Relaxed point defects in CdPbS2 (R-3m)

Each is one defect in a periodic cell, named by the atoms that it adds and removes. Nearby atoms may have rearranged, and its site needn't be the most stable one. Unless it was free, the lattice is the bulk crystal's, which may come from another functional.

Pb in place of one S atom (Cd12Pb13S23, charge -1, atomic moments summing to 0.6 μB), loosely relaxed in r2SCAN+rVV10:
48
Lattice="-8.0311 2.3184 -6.577 -2.0078 -8.1143 -6.577 -10.0388 1.1592 6.577" pbc="T T T"
Pb -10.07 -3.483 -9.858
S -5.944 -5.799 -8.127
S -7.994 -2.251 -8.121
S -12.005 -2.15 -8.036
Pb -10.005 -5.774 -7.79
Cd -16.121 -4.63 -6.615
Cd -12.244 -4.543 -6.62
Cd -14.045 -1.155 -6.574
Cd -10.031 -1.142 -6.568
Cd -7.842 -4.529 -6.542
S -4.008 -6.941 -5.187
S -14.135 -3.52 -5.232
S -8.007 -0.018 -5.181
S -18.083 -3.479 -5.071
S -6.023 -3.494 -5.063
S -12.061 -0.001 -5.069
S -7.902 -7.019 -4.964
S -10.04 -3.335 -4.963
Pb -10.019 -5.786 -3.381
Pb -14.034 -5.813 -3.318
Pb -6.021 -5.837 -3.277
Pb -12.069 -2.309 -3.294
Pb -8.065 -2.301 -3.281
Pb -3.976 -2.299 -3.264
Pb -14.057 1.137 -3.294
Pb -6.04 1.139 -3.282
Pb -10.009 1.173 -3.269
Pb -16.09 -2.331 -3.232
S -8.033 -4.642 -1.55
S -10.176 -1.202 -1.57
S -12.153 2.211 -1.567
S -11.997 -4.657 -1.497
S -5.863 -1.192 -1.474
S -1.977 -1.145 -1.482
S -16.065 2.389 -1.487
S -14.113 -1.178 -1.344
Cd -12.026 -6.942 -0.002
Cd -14.011 -3.487 -0.013
Cd -10.061 -3.532 -0.042
Cd -8.048 -0.216 -0.047
Cd -16.052 0.045 -0.011
Cd -12.072 -0.017 0.012
Cd -3.997 -0.001 0.005
S -8.094 -2.378 1.339
S -10.082 1.124 1.439
S -11.987 -2.363 1.451
S -14.067 1.233 1.465
Pb -10.047 -1.134 3.262
